Relaxed structures from a DFT study of SiH3(NEt2) adsorbed on bare Si(100), with buckled dimers (p(2×2))

They can include metastable forms and reference structures, such as a clean host or a free molecule. Learned potentials proposed many of the starting structures, and made any amorphous part.

A slab (C4H29NSi57), relaxed in r2SCAN+rVV10 with the first 32 atoms held:
91
Lattice="10.8715 0 0 0 10.8715 0 0 0 30" pbc="T T F"
H 0.814 0.797 5.007
H 6.227 0.815 5
H 1.92 1.904 5.007
H 7.338 1.927 5
H 3.515 3.532 5.007
H 8.969 3.509 5
H 4.622 4.638 5.007
H 10.08 4.62 5
H 6.25 6.233 5.007
H 0.791 6.251 5
H 7.356 7.339 5.007
H 1.903 7.362 5
H 3.533 8.945 5
H 8.951 8.968 5.007
H 4.644 10.056 5
H 10.057 10.074 5.007
Si 0 0 5.929
Si 5.436 0 5.929
Si 2.718 2.718 5.929
Si 8.154 2.718 5.929
Si 0 5.436 5.929
Si 5.436 5.436 5.929
Si 2.718 8.154 5.929
Si 8.154 8.154 5.929
Si 4.077 1.359 7.287
Si 9.513 1.359 7.287
Si 1.359 4.077 7.287
Si 6.795 4.077 7.287
Si 4.077 6.795 7.287
Si 9.513 6.795 7.287
Si 1.359 9.513 7.287
Si 6.795 9.513 7.287
Si 8.136 0.017 8.633
Si 5.476 2.678 8.635
Si 10.832 2.762 8.643
Si 2.712 5.441 8.647
Si 0.053 8.1 8.635
Si 5.394 8.196 8.646
Si 8.162 5.431 8.653
Si 2.728 10.858 8.653
Si 1.349 1.392 9.916
Si 4.1 4.049 9.911
Si 6.757 6.807 9.925
Si 9.529 9.489 9.864
Si 6.806 1.345 10.084
Si 9.506 4.103 10.098
Si 1.384 6.769 10.101
Si 4.055 9.521 10.107
Si 8.164 8.167 11.205
Si 10.859 10.859 11.189
Si 2.72 2.726 11.255
Si 5.411 5.435 11.256
Si 5.422 0.02 11.495
Si 8.138 2.734 11.477
Si 0.024 5.425 11.521
Si 2.73 8.125 11.523
Si 9.631 1.355 12.7
Si 9.515 6.954 12.729
Si 6.793 9.39 12.724
Si 1.212 9.523 12.709
Si 4.1 1.528 12.786
Si 1.428 3.946 12.785
Si 6.648 4.075 12.76
Si 4.184 6.707 12.804
Si 2.034 0.703 13.459
Si 7.462 6.132 13.464
Si 8.821 10.208 13.496
Si 3.303 4.809 13.981
Si 0.422 2.24 14.116
Si 5.898 7.717 14.127
Si 10.429 8.622 14.169
Si 5.059 3.138 14.259
H 0.684 6.081 14.527
H 2.454 7.861 15.03
Si 1.546 6.791 15.489
N 2.754 5.373 15.771
H 1.093 4.088 15.92
H 4.456 6.588 15.942
H 3.029 2.513 16.038
C 1.962 4.34 16.535
H 4.679 4.946 16.518
C 3.986 5.792 16.526
H 0.944 7.006 16.82
C 2.697 3.073 16.913
H 1.585 4.832 17.435
H 2.004 2.437 17.466
H 3.567 3.264 17.542
C 3.747 6.277 17.944
H 3.06 7.125 17.982
H 4.702 6.613 18.348
H 3.367 5.495 18.601

A slab (C4H29NSi57), relaxed in r2SCAN+rVV10 with the first 32 atoms held:
91
Lattice="10.8715 0 0 0 10.8715 0 0 0 30" pbc="T T F"
H 0.814 0.797 5.007
H 6.227 0.815 5
H 1.92 1.904 5.007
H 7.338 1.927 5
H 3.515 3.532 5.007
H 8.969 3.509 5
H 4.622 4.638 5.007
H 10.08 4.62 5
H 6.25 6.233 5.007
H 0.791 6.251 5
H 7.356 7.339 5.007
H 1.903 7.362 5
H 3.533 8.945 5
H 8.951 8.968 5.007
H 4.644 10.056 5
H 10.057 10.074 5.007
Si 0 0 5.929
Si 5.436 0 5.929
Si 2.718 2.718 5.929
Si 8.154 2.718 5.929
Si 0 5.436 5.929
Si 5.436 5.436 5.929
Si 2.718 8.154 5.929
Si 8.154 8.154 5.929
Si 4.077 1.359 7.287
Si 9.513 1.359 7.287
Si 1.359 4.077 7.287
Si 6.795 4.077 7.287
Si 4.077 6.795 7.287
Si 9.513 6.795 7.287
Si 1.359 9.513 7.287
Si 6.795 9.513 7.287
Si 8.146 0.011 8.648
Si 5.482 2.672 8.646
Si 10.818 2.771 8.638
Si 2.712 5.441 8.649
Si 8.161 5.43 8.646
Si 0.044 8.107 8.645
Si 5.393 8.197 8.636
Si 2.73 10.86 8.638
Si 1.337 1.386 9.88
Si 4.115 4.065 9.916
Si 6.772 6.824 9.905
Si 9.528 9.485 9.908
Si 6.82 1.341 10.105
Si 9.484 4.101 10.103
Si 1.374 6.765 10.1
Si 4.061 9.531 10.086
Si 0.008 0.006 11.205
Si 2.712 2.718 11.21
Si 5.459 5.438 11.246
Si 8.152 8.152 11.239
Si 8.145 2.731 11.523
Si 10.85 5.442 11.517
Si 2.734 8.141 11.483
Si 5.448 10.853 11.498
Si 9.664 1.349 12.738
Si 4.077 1.49 12.722
Si 1.34 3.914 12.742
Si 1.228 9.502 12.715
Si 6.665 4.135 12.783
Si 4.231 6.796 12.756
Si 9.451 6.936 12.756
Si 6.779 9.342 12.782
Si 2.041 0.667 13.464
Si 3.39 4.75 13.451
Si 8.84 10.166 13.466
Si 7.595 6.01 13.921
Si 4.943 3.176 14.132
Si 10.44 8.616 14.146
Si 0.471 2.228 14.191
Si 5.857 7.696 14.238
H 7.985 2.937 14.842
H 9.843 4.464 14.998
H 10.185 6.171 15.258
C 9.717 5.29 15.702
N 8.226 5.573 15.755
C 7.957 3.031 15.929
H 6.425 4.531 16.11
H 8.185 8.259 16.166
H 7.242 2.292 16.295
H 8.946 2.78 16.311
C 7.479 4.397 16.367
H 0.496 4.505 16.765
Si 7.813 7.001 16.834
C 10.408 4.965 17.014
H 6.396 6.864 17.207
H 7.561 4.482 17.457
H 9.86 4.251 17.628
H 10.604 5.855 17.609
H 8.639 6.799 18.048

A slab (C4H29NSi57), relaxed in r2SCAN+rVV10 with the first 32 atoms held:
91
Lattice="10.8715 0 0 0 10.8715 0 0 0 30" pbc="T T F"
H 0.814 0.797 5.007
H 6.227 0.815 5
H 1.92 1.904 5.007
H 7.338 1.927 5
H 3.515 3.532 5.007
H 8.969 3.509 5
H 4.622 4.638 5.007
H 10.08 4.62 5
H 6.25 6.233 5.007
H 0.791 6.251 5
H 7.356 7.339 5.007
H 1.903 7.362 5
H 3.533 8.945 5
H 8.951 8.968 5.007
H 4.644 10.056 5
H 10.057 10.074 5.007
Si 0 0 5.929
Si 5.436 0 5.929
Si 2.718 2.718 5.929
Si 8.154 2.718 5.929
Si 0 5.436 5.929
Si 5.436 5.436 5.929
Si 2.718 8.154 5.929
Si 8.154 8.154 5.929
Si 4.077 1.359 7.287
Si 9.513 1.359 7.287
Si 1.359 4.077 7.287
Si 6.795 4.077 7.287
Si 4.077 6.795 7.287
Si 9.513 6.795 7.287
Si 1.359 9.513 7.287
Si 6.795 9.513 7.287
Si 5.486 2.675 8.643
Si 10.827 2.759 8.643
Si 2.713 5.449 8.643
Si 8.164 5.417 8.644
Si 0.038 8.115 8.63
Si 5.393 8.199 8.641
Si 8.146 0.005 8.65
Si 2.723 10.868 8.65
Si 1.325 1.378 9.92
Si 4.117 4.071 9.906
Si 6.792 6.827 9.896
Si 9.551 9.496 9.912
Si 6.812 1.334 10.1
Si 9.479 4.075 10.1
Si 1.364 6.778 10.071
Si 4.062 9.54 10.094
Si 2.732 2.727 11.215
Si 5.451 5.473 11.239
Si 8.169 8.151 11.22
Si 10.847 0.021 11.266
Si 8.16 2.679 11.527
Si 10.86 5.435 11.468
Si 2.671 8.186 11.462
Si 5.446 10.866 11.517
Si 1.327 3.93 12.715
Si 4.123 6.804 12.705
Si 9.531 6.928 12.746
Si 6.889 9.394 12.72
Si 9.609 1.273 12.818
Si 4.059 1.498 12.751
Si 6.647 4.053 12.755
Si 1.186 9.502 12.771
Si 1.993 0.691 13.477
Si 3.353 4.753 13.455
Si 7.521 6.057 13.491
Si 5.862 7.665 14.049
Si 8.748 10.246 13.988
Si 0.435 2.287 14.153
Si 4.929 3.202 14.176
Si 10.452 8.535 14.235
H 6.856 1.262 14.964
H 5.692 10.271 15.245
H 7.847 8.316 15.531
H 8.4 1.856 15.56
N 8.087 10.64 15.734
C 7.576 1.169 15.782
Si 6.67 9.251 15.765
H 0.03 0.078 16.034
H 9.245 9.258 16.786
C 10.287 0.254 16.919
C 9.009 10.321 16.869
H 10.109 1.328 16.994
H 6.416 2.51 16.962
C 6.906 1.544 17.089
H 6.324 9.037 17.199
H 6.139 0.819 17.367
H 8.436 10.453 17.79
H 10.87 10.817 17.789
H 7.619 1.633 17.91

A slab (C4H29NSi57), relaxed in r2SCAN+rVV10 with the first 32 atoms held:
91
Lattice="10.8715 0 0 0 10.8715 0 0 0 30" pbc="T T F"
H 0.814 0.797 5.007
H 6.227 0.815 5
H 1.92 1.904 5.007
H 7.338 1.927 5
H 3.515 3.532 5.007
H 8.969 3.509 5
H 4.622 4.638 5.007
H 10.08 4.62 5
H 6.25 6.233 5.007
H 0.791 6.251 5
H 7.356 7.339 5.007
H 1.903 7.362 5
H 3.533 8.945 5
H 8.951 8.968 5.007
H 4.644 10.056 5
H 10.057 10.074 5.007
Si 0 0 5.929
Si 5.436 0 5.929
Si 2.718 2.718 5.929
Si 8.154 2.718 5.929
Si 0 5.436 5.929
Si 5.436 5.436 5.929
Si 2.718 8.154 5.929
Si 8.154 8.154 5.929
Si 4.077 1.359 7.287
Si 9.513 1.359 7.287
Si 1.359 4.077 7.287
Si 6.795 4.077 7.287
Si 4.077 6.795 7.287
Si 9.513 6.795 7.287
Si 1.359 9.513 7.287
Si 6.795 9.513 7.287
Si 8.133 0.021 8.639
Si 5.481 2.673 8.643
Si 10.831 2.754 8.643
Si 2.71 5.443 8.648
Si 8.165 5.423 8.648
Si 0.042 8.111 8.639
Si 5.4 8.194 8.642
Si 2.732 10.861 8.647
Si 1.34 1.373 9.913
Si 4.101 4.051 9.91
Si 6.78 6.817 9.915
Si 9.522 9.498 9.882
Si 6.81 1.345 10.107
Si 9.489 4.082 10.094
Si 1.376 6.777 10.093
Si 4.074 9.539 10.093
Si 10.829 0.018 11.209
Si 2.713 2.721 11.244
Si 5.435 5.436 11.241
Si 8.129 8.199 11.217
Si 5.442 0.001 11.523
Si 8.157 2.713 11.521
Si 10.866 5.427 11.486
Si 2.734 8.154 11.481
Si 9.46 6.912 12.694
Si 1.263 9.575 12.687
Si 9.628 1.3 12.759
Si 4.091 1.52 12.78
Si 1.346 3.94 12.768
Si 6.643 4.07 12.779
Si 4.22 6.803 12.766
Si 6.848 9.403 12.77
Si 2.012 0.766 13.485
Si 3.402 4.751 13.501
Si 7.405 6.15 13.477
Si 10.372 8.692 13.981
Si 8.64 10.387 13.957
Si 0.401 2.284 14.188
Si 4.979 3.184 14.229
Si 5.873 7.746 14.191
H 2.106 8.43 15.161
H 10.11 5.528 15.418
N 0.062 8.165 15.516
C 1.421 8.353 16.013
H 8.99 7.671 16.097
Si 8.167 0.115 16.169
H 7.404 1.391 16.205
H 1.32 10.488 16.348
C 10.24 5.947 16.419
C 10.019 7.455 16.408
H 1.727 7.453 16.559
H 0.375 5.691 16.756
H 7.363 9.93 16.839
H 9.434 0.291 16.927
C 1.575 9.58 16.901
H 9.53 5.455 17.088
H 2.603 9.669 17.26
H 10.112 7.86 17.424
H 0.915 9.528 17.769

A slab (C4H29NSi57), relaxed in r2SCAN+rVV10 with the first 32 atoms held:
91
Lattice="10.8715 0 0 0 10.8715 0 0 0 30" pbc="T T F"
H 0.814 0.797 5.007
H 6.227 0.815 5
H 1.92 1.904 5.007
H 7.338 1.927 5
H 3.515 3.532 5.007
H 8.969 3.509 5
H 4.622 4.638 5.007
H 10.08 4.62 5
H 6.25 6.233 5.007
H 0.791 6.251 5
H 7.356 7.339 5.007
H 1.903 7.362 5
H 3.533 8.945 5
H 8.951 8.968 5.007
H 4.644 10.056 5
H 10.057 10.074 5.007
Si 0 0 5.929
Si 5.436 0 5.929
Si 2.718 2.718 5.929
Si 8.154 2.718 5.929
Si 0 5.436 5.929
Si 5.436 5.436 5.929
Si 2.718 8.154 5.929
Si 8.154 8.154 5.929
Si 4.077 1.359 7.287
Si 9.513 1.359 7.287
Si 1.359 4.077 7.287
Si 6.795 4.077 7.287
Si 4.077 6.795 7.287
Si 9.513 6.795 7.287
Si 1.359 9.513 7.287
Si 6.795 9.513 7.287
Si 8.14 0.014 8.643
Si 5.476 2.682 8.646
Si 10.826 2.764 8.641
Si 2.708 5.446 8.647
Si 8.173 5.417 8.641
Si 0.036 8.113 8.645
Si 5.395 8.195 8.639
Si 2.727 10.863 8.648
Si 1.334 1.386 9.904
Si 4.1 4.065 9.919
Si 6.776 6.804 9.888
Si 9.518 9.493 9.909
Si 6.821 1.35 10.095
Si 9.5 4.092 10.105
Si 1.37 6.77 10.092
Si 4.061 9.528 10.093
Si 10.866 0 11.226
Si 2.719 2.718 11.239
Si 5.475 5.416 11.231
Si 8.167 8.114 11.215
Si 5.438 0.008 11.489
Si 8.157 2.718 11.518
Si 0.003 5.436 11.516
Si 2.716 8.146 11.486
Si 4.2 6.755 12.724
Si 9.465 6.911 12.747
Si 6.858 9.412 12.712
Si 1.215 9.511 12.737
Si 9.679 1.372 12.776
Si 4.088 1.503 12.761
Si 1.358 3.926 12.78
Si 6.686 4.118 12.765
Si 2.029 0.694 13.478
Si 3.434 4.696 13.488
Si 8.926 10.165 13.489
Si 7.704 5.891 13.948
Si 6.028 7.622 14.009
Si 0.466 2.263 14.232
Si 5.029 3.152 14.195
Si 10.451 8.558 14.175
H 3.299 9.42 15.04
H 5.728 10.127 15.258
N 5.62 8.085 15.622
H 9.693 4.573 16.007
C 5.25 9.454 15.976
C 3.749 9.714 15.994
Si 8.436 5.362 16.107
H 5.46 6.074 16.122
H 3.554 10.777 16.16
H 3.969 6.963 16.345
C 5.061 7.033 16.473
H 7.428 4.558 16.848
H 3.241 9.158 16.784
H 8.709 6.604 16.875
H 5.681 9.701 16.953
C 5.397 7.2 17.946
H 6.474 7.296 18.088
H 4.914 8.079 18.376
H 5.051 6.328 18.502
